Relaxed surfaces of Ba5V3O12F (P63/m)

Miller indices refer to the conventional cell with roughly a = 10.4 Å, c = 7.8 Å. A slab's termination, or an adsorbate's site, needn't be the most stable one. Unless it was free, the lattice is the bulk crystal's, which may come from another functional.

A (0001) slab (20 Ba, 4 F, 48 O and 12 V atoms), relaxed in r2SCAN+rVV10:
84
Lattice="10.3853 0 0 -5.1927 8.994 0 0 0 31.4884" pbc="T T F"
Ba 5.193 2.998 8.139
O 7.218 1.049 8.538
O 2.493 2.218 8.538
O 5.868 5.726 8.538
F 0 0 9.886
V 6.446 0.368 9.891
O 4.89 1.123 9.942
V 2.288 3.228 9.891
O 6.968 3.674 9.942
O 0.85 4.133 9.856
O 3.72 4.197 9.942
V 6.844 5.399 9.891
O -2.039 6.191 9.856
O 1.188 7.664 9.856
Ba -1.161 2.307 9.951
Ba 3.775 6.835 9.951
Ba -2.615 8.846 9.951
O 7.327 0.894 11.263
O 2.303 2.201 11.263
O 5.948 5.899 11.263
Ba 0 5.996 11.589
Ba 5.193 2.998 11.932
O -0.858 2.974 12.454
O 3.046 6.764 12.454
O -2.188 8.249 12.454
O 1.454 4.811 13.625
O -1.753 5.329 13.625
O 0.299 7.848 13.625
Ba 7.809 0.159 13.802
O 4.227 1.381 13.847
Ba 1.426 2.152 13.802
O 7.076 2.97 13.847
V -1.726 3.626 13.771
O 4.276 4.643 13.847
V 2.916 5.686 13.771
Ba 6.343 6.683 13.802
V -1.19 8.676 13.771
F 0 0 13.94
O -0.825 3.238 15.169
O 2.801 6.66 15.169
O -1.976 8.09 15.169
Ba 0 5.996 15.654
Ba 5.193 2.998 15.834
O 7.169 0.904 16.319
O 2.391 2.334 16.319
O 6.018 5.756 16.319
F 0 0 17.548
O 0.917 4.351 17.642
O -1.883 6.024 17.642
O 0.966 7.613 17.642
V 6.382 0.318 17.718
Ba -1.151 2.311 17.686
V 2.277 3.308 17.718
V 6.919 5.368 17.718
Ba 3.767 6.842 17.686
Ba -2.616 8.835 17.686
O 4.894 1.146 17.864
O 6.946 3.665 17.864
O 3.738 4.183 17.864
O 7.381 0.745 19.035
O 2.147 2.23 19.035
O 6.05 6.02 19.035
Ba 0 5.996 19.557
Ba 5.193 2.998 19.899
O -0.755 3.095 20.226
O 2.89 6.793 20.226
O -2.135 8.1 20.226
Ba 7.807 0.148 21.537
Ba 1.417 2.159 21.537
O 1.472 4.797 21.546
O -1.775 5.32 21.546
Ba 6.353 6.687 21.537
O 0.302 7.871 21.546
F 0 0 21.602
O 4.004 1.33 21.632
O 7.231 2.803 21.632
V -1.651 3.595 21.597
O 4.342 4.861 21.632
V 2.905 5.766 21.597
V -1.253 8.626 21.597
O -0.675 3.268 22.95
O 2.7 6.775 22.95
O -2.025 7.944 22.95
Ba 0 5.996 23.349

A (10-11) slab (20 Ba, 4 F, 48 O and 12 V atoms), relaxed in r2SCAN+rVV10:
84
Lattice="10.3853 0 0 5.1927 11.93 0 0 0 28.5327" pbc="T T F"
O 6.012 10.048 8
Ba 9.482 0.024 8.76
O 5.055 4.811 9.09
O 8.676 10.394 9.115
F 9.875 2.586 9.295
Ba 4.854 7.441 9.273
O 3.403 2.391 9.365
V 7.019 10.258 9.351
Ba 7.602 3.874 9.873
V 4.219 3.675 10.099
O 14.129 9.802 10.055
O 6.376 11.628 10.209
O 7.653 1.099 10.264
O 12.732 7.469 10.295
O 11.266 9.844 10.267
Ba 4.955 0.265 10.4
O 6.793 8.871 10.362
V 12.701 9.104 10.746
O 5.511 2.899 10.938
Ba 1.315 2.255 11.18
Ba 9.231 8.327 11.215
O 3.143 4.306 11.265
O 7.558 6.065 11.27
V 8.047 1.273 11.934
O 4.981 7.15 11.874
O 9.53 0.522 12.333
O 8.177 2.949 12.266
O 3.382 1.135 12.443
Ba 5.261 9.886 12.362
V 6.479 6.598 12.499
O 12.883 9.128 12.453
F 10.432 6.582 12.711
O 9.489 10.475 12.746
O 6.727 0.645 12.807
Ba 13.004 6.384 12.817
O 7.233 7.93 13.252
Ba 5.271 2.794 13.52
V 8.618 11.728 13.512
O 6.229 5.34 13.634
O 11.239 3.268 13.651
O 7.056 11.179 13.944
Ba 9.008 4.909 14.078
Ba 11.763 10.539 14.455
O 3.329 4.27 14.589
O 4.339 0.251 14.882
O 14.542 10.109 14.899
Ba 10.307 0.725 15.012
V 1.767 3.721 15.02
O 13.537 7.519 15.281
O 8.851 2.874 15.726
Ba 7.767 9.065 15.716
O 11.282 4.973 15.787
F 10.339 8.867 15.822
V 3.906 8.85 16.033
O 1.811 2.383 16.089
O 7.887 6.321 16.079
O 6.048 2.997 16.2
Ba 5.124 5.562 16.17
O 7.401 0.57 16.267
V 7.531 2.245 16.599
O 5.404 8.299 16.659
Ba 11.54 7.122 17.317
O 13.213 9.384 17.262
O 7.243 11.143 17.268
Ba 3.877 1.264 17.353
O 10.067 0.62 17.594
V 8.069 6.344 17.787
Ba 10.623 3.254 18.132
O 3.593 6.577 18.171
O 8.039 7.98 18.237
O 7.925 2.42 18.269
O 4.009 3.821 18.324
O 9.504 5.605 18.266
V 6.166 11.773 18.434
O 6.642 5.647 18.478
Ba 13.169 11.574 18.66
F 5.703 0.933 19.238
O 1.789 1.127 19.168
V 3.366 5.191 19.182
Ba 5.531 8.007 19.259
O 12.095 5.054 19.417
O 5.331 10.638 19.442
Ba 6.096 3.495 19.773
O 4.374 5.4 20.533

A (10-12) slab (30 Ba, 6 F, 72 O and 18 V atoms), relaxed in r2SCAN+rVV10 with the first 54 atoms held:
126
Lattice="10.3853 0 0 0 19.6214 0 0 0 28.416" pbc="T T F"
O 4.886 4.948 11.961
O 2.91 11.084 12.073
V 6.389 4.196 12.289
O 0.838 0.508 12.406
F 0 3.914 12.412
F 5.193 13.724 12.412
Ba 2.622 13.862 12.352
O 4.355 17.13 12.418
Ba 2.57 3.776 12.472
V 9.189 13.442 12.535
O 2.283 6.555 12.751
O 0.307 12.69 12.862
O 6.191 2.632 12.97
Ba 5.193 7.447 13.016
Ba 0 17.253 13.005
Ba 8.97 1.942 13.271
O 7.265 5.224 13.331
Ba 6.348 11.615 13.331
O 9.547 7.793 13.506
O 3.308 1.224 13.583
V 2.928 10.693 13.733
O 7.475 16.84 13.839
V 1.731 0.6 13.856
O 8.613 10.363 13.876
O 8.313 13.505 13.997
O 4.306 9.754 14.142
O 1.465 9.875 14.089
O 8.92 19.139 14.327
O 6.079 19.261 14.274
O 2.072 15.509 14.419
O 1.772 18.651 14.54
V 8.654 8.793 14.56
O 2.91 12.175 14.577
V 7.458 18.321 14.683
O 7.077 8.169 14.833
O 0.838 1.599 14.91
O 3.121 4.169 15.085
Ba 1.415 7.451 15.145
Ba 4.037 17.399 15.085
Ba 5.193 1.946 15.4
O 4.194 6.761 15.446
Ba 0 11.761 15.411
O 10.078 16.325 15.554
O 8.103 2.838 15.665
Ba 7.815 5.617 15.944
V 1.196 15.572 15.881
F 0 5.479 16.004
O 9.547 8.885 16.01
O 6.031 11.885 15.998
F 5.193 15.29 16.004
V 3.996 5.197 16.128
Ba 7.763 15.152 16.064
O 7.475 17.931 16.343
O 5.5 4.445 16.455
O 3.317 0.978 7.927
O 4.928 3.417 8.335
Ba 5.217 18.354 8.411
O 8.021 19.389 8.517
Ba 7.681 2.399 8.904
O 5.959 8.733 8.87
V 4.195 1.989 8.955
F 10.125 2.353 9.116
O 5.554 1.012 9.386
Ba 4.948 5.745 9.46
Ba 1.212 0.454 9.757
Ba 4.059 10.083 9.927
O 4.49 16.067 9.897
O 8.547 9.06 10.117
O 3.371 18.54 10.241
V 8.142 18.979 10.162
O 2.304 5.519 10.255
V 6.93 8.665 10.271
O 3.301 2.176 10.411
O 6.736 18.01 10.505
O 9.617 18.257 10.553
O 3.714 7.809 10.718
O 7.274 4.143 10.821
O 0.853 7.903 10.759
O 6.833 7.054 10.879
O 7.962 0.825 11.046
V 3.486 16.963 10.952
V 2.23 6.976 11.104
O 2.004 16.215 11.273
O 6.064 9.674 11.411
Ba 9.219 6.093 11.509
O 8.307 12.388 11.539
Ba 6.658 15.688 11.621
Ba 10.199 10.176 11.772
Ba 5.177 0.308 11.864
O 9.297 15.016 11.895
O 1.089 13.999 16.521
Ba 5.209 9.085 16.552
Ba 0.186 18.839 16.644
Ba 3.728 13.326 16.795
Ba 1.166 3.3 16.907
O 2.078 16.626 16.877
O 4.321 19.34 17.005
O 8.382 12.799 17.143
V 8.155 2.417 17.312
O 2.423 8.568 17.37
O 3.552 2.339 17.537
V 6.9 12.051 17.465
O 3.112 5.25 17.595
O 9.532 1.49 17.657
O 6.671 1.584 17.698
O 0.769 10.757 17.863
O 3.649 11.004 17.911
O 7.084 7.217 18.005
V 3.455 0.728 18.145
O 8.081 3.873 18.161
O 7.014 10.474 18.175
O 1.839 0.333 18.299
V 2.243 10.035 18.254
O 5.895 12.947 18.519
Ba 6.326 18.931 18.489
Ba 9.173 8.939 18.659
Ba 5.437 3.648 18.956
O 4.832 8.381 19.03
F 0.26 7.04 19.3
O 4.426 0.66 19.546
Ba 2.705 6.994 19.512
V 6.19 7.404 19.461
O 2.365 9.626 19.899
Ba 5.168 10.661 20.005
O 5.457 5.976 20.081
O 7.068 8.415 20.489

A (10-10) slab (20 Ba, 4 F, 48 O and 12 V atoms), relaxed in r2SCAN+rVV10 with the first 46 atoms held:
84
Lattice="7.838 0 0 0 10.3853 0 0 0 33.6534" pbc="T T F"
O 0.594 2.91 12.323
O 3.325 2.91 12.323
Ba 1.959 6.348 12.307
Ba 5.878 3.778 12.457
O 5.878 0.998 13.21
O 1.959 0.307 13.48
O 0.594 8.313 13.774
O 3.325 8.313 13.774
V 1.959 9.189 14.3
Ba 5.878 7.763 14.458
F 1.959 5.193 14.608
F 5.878 5.193 14.608
Ba 1.959 2.622 14.758
V 5.878 1.196 14.917
O 4.513 2.072 15.442
O 7.244 2.072 15.442
O 5.878 10.078 15.737
O 1.959 9.387 16.006
Ba 1.959 6.608 16.759
Ba 5.878 4.037 16.909
O 4.513 7.475 16.894
O 7.244 7.475 16.894
O 1.959 1.885 17.542
Ba 0.006 0 17.606
Ba 3.913 0 17.606
O 0.594 4.355 17.728
O 3.325 4.355 17.728
V 5.878 7.458 17.915
V 1.959 3.461 18.223
O 5.878 1.772 18.275
O 5.878 8.92 18.807
O 5.878 6.079 18.94
O 1.959 9.499 19.271
O 1.959 6.658 19.404
O 1.959 3.42 19.936
V 5.878 1.731 19.987
V 1.959 8.12 20.296
O 4.513 0.838 20.483
O 7.244 0.838 20.483
Ba 3.925 5.193 20.604
Ba 7.832 5.193 20.604
O 5.878 3.308 20.669
Ba 1.959 1.155 21.301
O 0.594 8.103 21.317
O 3.325 8.103 21.317
Ba 5.878 8.97 21.451
O 4.511 2.673 7.927
O 7.248 2.673 7.929
Ba 5.877 9.386 8.204
O 1.96 6.873 8.723
Ba 0.055 5.08 8.803
Ba 3.864 5.079 8.803
O 0.51 9.295 8.796
O 3.407 9.296 8.796
V 5.879 2.446 8.864
O 5.878 6.868 9.089
V 1.959 8.524 9.248
O 5.878 0.956 9.812
O 5.879 3.847 9.895
O 1.959 4.349 10.317
O 1.96 1.477 10.441
V 5.879 6.939 10.832
O 1.959 8.598 10.968
V 1.959 2.912 11.304
O 4.513 6.09 11.39
O 7.245 6.09 11.389
O 5.879 8.559 11.359
Ba 0.022 0.039 11.531
Ba 3.897 0.038 11.532
O 5.9 5.995 22.285
O 0.53 3.159 22.554
O 2.071 5.436 22.563
O 3.235 2.884 23.043
V 1.86 3.91 23.321
Ba 5.935 3.407 23.542
F 2.011 0.049 23.737
Ba 2.052 7.771 23.709
V 5.869 6.745 23.903
O 4.69 7.984 23.862
O 7.382 7.447 24.177
O 5.506 5.452 24.93
O 1.626 3.876 24.983
F 5.217 1.713 25.255
Ba 2.861 1.654 25.416

A (10-10) slab (20 Ba, 4 F, 48 O and 12 V atoms), relaxed in r2SCAN+rVV10 with the first 62 atoms held:
84
Lattice="7.838 0 0 0 10.3853 0 0 0 36.5838" pbc="T T F"
O 1.959 1.885 12.231
Ba 0.006 0 12.296
Ba 3.913 0 12.296
O 0.594 4.355 12.417
O 3.325 4.355 12.417
V 5.878 7.458 12.605
V 1.959 3.461 12.913
O 5.878 1.772 12.965
O 5.878 8.92 13.496
O 5.878 6.079 13.629
O 1.959 9.499 13.96
O 1.959 6.658 14.093
O 1.959 3.42 14.625
V 5.878 1.731 14.677
V 1.959 8.12 14.985
O 4.513 0.838 15.172
O 7.244 0.838 15.172
Ba 3.925 5.193 15.294
Ba 7.832 5.193 15.294
O 5.878 3.308 15.358
Ba 1.959 1.155 15.991
O 0.594 8.103 16.006
O 3.325 8.103 16.006
Ba 5.878 8.97 16.141
O 5.878 6.191 16.894
O 1.959 5.5 17.163
O 0.594 3.121 17.458
O 3.325 3.121 17.458
V 1.959 3.996 17.984
Ba 5.878 2.57 18.142
F 1.959 0 18.292
F 5.878 0 18.292
Ba 1.959 7.815 18.442
V 5.878 6.389 18.6
O 4.513 7.265 19.126
O 7.244 7.265 19.126
O 5.878 4.886 19.421
O 1.959 4.194 19.69
Ba 1.959 1.415 20.443
O 4.513 2.283 20.577
O 7.244 2.283 20.577
Ba 5.878 9.23 20.593
O 1.959 7.077 21.225
Ba 0.006 5.193 21.29
Ba 3.913 5.193 21.29
O 0.594 9.547 21.411
O 3.325 9.547 21.411
V 5.878 2.265 21.599
V 1.959 8.654 21.907
O 5.878 6.965 21.959
O 5.878 3.727 22.49
O 5.878 0.887 22.623
O 1.959 4.306 22.954
O 1.959 1.465 23.087
O 1.959 8.613 23.619
V 5.878 6.924 23.671
V 1.959 2.928 23.979
O 4.513 6.031 24.166
O 7.244 6.031 24.166
Ba 3.925 0 24.288
Ba 7.832 0 24.288
O 5.878 8.501 24.352
O 5.878 10.292 8.174
Ba 5.878 7.904 9.186
F 5.878 5.471 9.378
V 5.878 0.785 9.629
O 4.514 1.681 10.1
O 7.243 1.681 10.1
O 5.878 9.827 10.763
Ba 5.878 3.763 11.229
Ba 1.959 6.405 11.591
O 4.462 7.483 11.603
O 7.295 7.483 11.603
O 0.543 2.903 24.981
O 3.376 2.903 24.981
Ba 5.878 3.98 24.993
Ba 1.959 6.622 25.355
O 1.959 0.558 25.821
O 0.595 8.705 26.484
O 3.324 8.705 26.484
V 1.959 9.601 26.955
F 1.959 4.915 27.206
Ba 1.959 2.481 27.398
O 1.959 0.094 28.41

A (0001) slab (30 Ba, 6 F, 72 O and 18 V atoms), relaxed in r2SCAN+rVV10 with the first 50 atoms held:
126
Lattice="10.3853 0 0 -5.1927 8.994 0 0 0 39.3264" pbc="T T F"
O -0.838 3.12 15.15
O 2.91 6.708 15.15
O -2.072 8.16 15.15
Ba 5.193 2.998 15.738
Ba 0 5.996 15.75
O 7.265 0.834 16.338
O 2.283 2.286 16.338
O 6.031 5.874 16.338
F 0 0 17.704
V 6.389 0.308 17.704
O 4.886 1.129 17.704
Ba -1.155 2.301 17.704
V 2.265 3.307 17.704
O 6.965 3.667 17.704
O 3.727 4.199 17.704
O 0.887 4.331 17.704
V 6.924 5.379 17.704
O -1.885 6.06 17.704
Ba 3.778 6.843 17.704
O 0.998 7.596 17.704
Ba -2.622 8.844 17.704
O 7.265 0.834 19.069
O 2.283 2.286 19.069
O 6.031 5.874 19.069
Ba 5.193 2.998 19.669
Ba 0 5.996 19.657
O -0.838 3.12 20.257
O 2.91 6.708 20.257
O -2.072 8.16 20.257
F 0 0 21.623
Ba 7.815 0.15 21.623
O 4.194 1.398 21.623
Ba 1.415 2.151 21.623
O 7.077 2.934 21.623
V -1.731 3.615 21.623
O 4.306 4.663 21.623
O 1.465 4.795 21.623
O -1.772 5.327 21.623
V 2.928 5.687 21.623
Ba 6.348 6.693 21.623
O 0.307 7.865 21.623
V -1.196 8.686 21.623
O -0.838 3.12 22.988
O 2.91 6.708 22.988
O -2.072 8.16 22.988
Ba 5.193 2.998 23.576
Ba 0 5.996 23.588
O 7.265 0.834 24.176
O 2.283 2.286 24.176
O 6.031 5.874 24.176
Ba 5.193 2.998 8.11
O 7.235 1.026 8.526
O 2.464 2.215 8.526
O 5.879 5.752 8.526
F 0 0 9.906
V 6.444 0.365 9.878
O 4.889 1.127 9.902
Ba -1.16 2.314 9.944
V 2.287 3.23 9.878
O 6.965 3.671 9.902
O 0.855 4.144 9.869
O 3.724 4.196 9.902
V 6.847 5.398 9.878
O -2.032 6.181 9.869
Ba 3.769 6.833 9.944
O 1.176 7.663 9.869
Ba -2.609 8.841 9.944
O 7.312 0.907 11.254
O 2.323 2.208 11.254
O 5.944 5.879 11.254
Ba 0 5.996 11.645
Ba 5.193 2.998 11.888
O -0.84 3.07 12.424
O 2.955 6.731 12.424
O -2.114 8.187 12.424
O 1.449 4.818 13.739
O -1.745 5.33 13.739
O 0.296 7.84 13.739
F 0 0 13.814
Ba 7.811 0.154 13.789
O 4.22 1.382 13.802
Ba 1.421 2.152 13.789
O 7.079 2.964 13.802
V -1.72 3.621 13.78
O 4.279 4.649 13.802
V 2.917 5.694 13.78
Ba 6.346 6.688 13.789
V -1.196 8.673 13.78
F 0 0 25.512
V 6.389 0.321 25.547
Ba -1.153 2.306 25.538
V 2.276 3.3 25.547
O 0.913 4.345 25.524
V 6.913 5.373 25.547
O -1.886 6.03 25.524
Ba 3.772 6.842 25.538
O 0.973 7.612 25.524
Ba -2.619 8.84 25.538
O 4.897 1.154 25.588
O 6.937 3.664 25.588
O 3.744 4.176 25.588
O 7.307 0.807 26.902
O 2.238 2.263 26.902
O 6.033 5.924 26.902
Ba 0 5.996 27.439
Ba 5.193 2.998 27.682
O -0.751 3.115 28.072
O 2.87 6.786 28.072
O -2.119 8.087 28.072
F 0 0 29.421
Ba 7.802 0.153 29.383
Ba 1.424 2.161 29.383
V -1.654 3.596 29.449
O 1.469 4.798 29.425
O -1.772 5.323 29.425
V 2.906 5.764 29.449
Ba 6.352 6.68 29.383
O 0.303 7.867 29.425
V -1.252 8.629 29.449
O 4.017 1.331 29.457
O 7.224 2.813 29.457
O 4.337 4.85 29.457
O -0.687 3.242 30.8
O 2.729 6.779 30.8
O -2.042 7.968 30.8
Ba 0 5.996 31.216
